Relaxed structures: Pnnm CuSe2(010) on R-3c InF3(10-14)

2 cells of CuSe2(010) on 1 of InF3(10-14), with [100] along [1-210]; the film is strained by +2.6% and +1.5% in the plane and −2.4% along its normal. The learned potential PET-MAD placed the film on the substrate, for up to three pairs of terminations. DFT then relaxed up to 6 Å on each side of the interface, with the rest of the substrate held and the rest of the film rigid, and the same atoms of each slab alone.

The interface (8 Cu, 42 F, 14 In and 16 Se atoms), relaxed in r2SCAN+rVV10:
80
Lattice="5.0827 0 0 0 7.6715 0 0 0 44.8" pbc="T T F"
F 1.116 3.408 6.697
F 3.954 7.295 6.735
In 0.065 2.79 8.202
In 5.019 6.635 8.213
F 0.828 0.858 8.331
F 4.273 4.696 8.306
F 3.441 2.084 9.12
F 1.65 5.92 9.119
F 0.933 3.143 10.056
F 4.158 6.971 10.072
F 1.75 0.426 11.048
In 2.567 2.33 11.025
F 3.331 4.262 11.042
In 2.513 6.166 11.027
F 4.245 1.588 11.969
F 0.838 5.421 11.969
F 1.673 2.641 12.883
F 3.409 6.476 12.883
In 0 1.873 13.851
F 4.277 3.791 13.851
In 0 5.709 13.851
F 0.805 7.627 13.851
F 3.409 1.105 14.819
F 1.673 4.941 14.819
F 0.868 2.172 15.717
F 4.215 6.008 15.717
In 2.541 1.405 16.686
F 3.347 3.323 16.686
In 2.541 5.24 16.686
F 1.736 7.158 16.686
F 4.215 0.637 17.654
F 0.868 4.473 17.654
F 1.673 1.704 18.552
F 3.409 5.54 18.552
In 0 0.936 19.52
F 4.277 2.854 19.52
In 0 4.772 19.52
F 0.805 6.69 19.52
F 3.409 0.169 20.488
F 1.673 4.004 20.488
F 0.824 1.24 21.389
F 4.255 5.075 21.389
In 2.47 0.45 22.335
F 3.318 2.343 22.3
In 2.613 4.29 22.342
F 1.744 6.177 22.343
F 0.97 3.531 23.337
F 4.126 7.309 23.273
F 1.513 0.705 24.181
F 3.54 4.545 24.208
F 4.243 1.972 24.97
In 4.883 7.638 25.148
In 0.164 3.777 25.203
F 0.754 5.797 25.238
F 3.089 6.98 26.07
F 1.741 3.026 26.315
Se 4.244 4.558 27.64
Se 4.661 0.824 27.695
Cu 2.97 6.611 28.17
Cu 2.763 2.765 28.297
Se 1.162 4.698 28.881
Se 1.502 0.817 28.959
Se 3.868 2.713 30.628
Se 3.857 6.555 30.597
Cu 0.412 0.8 31.319
Cu 0.372 4.653 31.278
Se 1.994 2.725 32.001
Se 1.997 6.557 31.999
Se 4.536 0.796 33.648
Se 4.536 4.631 33.648
Cu 2.959 2.719 34.379
Cu 2.959 6.555 34.379
Se 1.38 0.801 34.98
Se 1.38 4.636 34.98
Se 3.801 2.716 36.878
Se 3.801 6.552 36.878
Cu 0.42 0.798 37.215
Cu 0.42 4.634 37.215
Se 1.775 2.718 38.104
Se 1.775 6.553 38.104

The strained slab of Pnnm CuSe2(010) alone (8 Cu and 16 Se atoms), relaxed in r2SCAN+rVV10:
24
Lattice="5.0827 0 0 0 7.6715 0 0 0 24" pbc="T T F"
Se 4.31 0.799 6.709
Se 4.31 4.636 6.709
Cu 2.944 2.718 7.593
Cu 2.943 6.554 7.593
Se 1.272 0.8 7.903
Se 1.272 4.636 7.903
Se 3.933 2.716 9.837
Se 3.932 6.552 9.837
Cu 0.424 0.798 10.464
Cu 0.424 4.634 10.465
Se 2.003 2.717 11.157
Se 2.003 6.553 11.157
Se 4.54 0.796 12.829
Se 4.54 4.631 12.829
Cu 2.963 2.719 13.561
Cu 2.963 6.555 13.561
Se 1.383 0.801 14.162
Se 1.383 4.636 14.162
Se 3.804 2.716 16.059
Se 3.804 6.552 16.059
Cu 0.424 0.798 16.396
Cu 0.424 4.634 16.396
Se 1.779 2.718 17.285
Se 1.779 6.553 17.285
